Relaxed surfaces of Rh5Pt2 (R-3m)

Miller indices refer to the conventional cell with roughly a = 2.7 Å, c = 46.6 Å. A slab's termination, or an adsorbate's site, needn't be the most stable one. Unless it was free, the lattice is the bulk crystal's, which may come from another functional.

A (0001) slab (2 Pt and 5 Rh atoms), relaxed in r2SCAN:
7
Lattice="2.7112 0 0 -1.3556 2.348 0 0 0 27.5574" pbc="T T F"
Pt 0 0 7.178
Rh 0 1.565 9.458
Rh 1.356 0.783 11.588
Rh 0 0 13.779
Rh 0 1.565 15.969
Rh 1.356 0.783 18.099
Pt 0 0 20.38
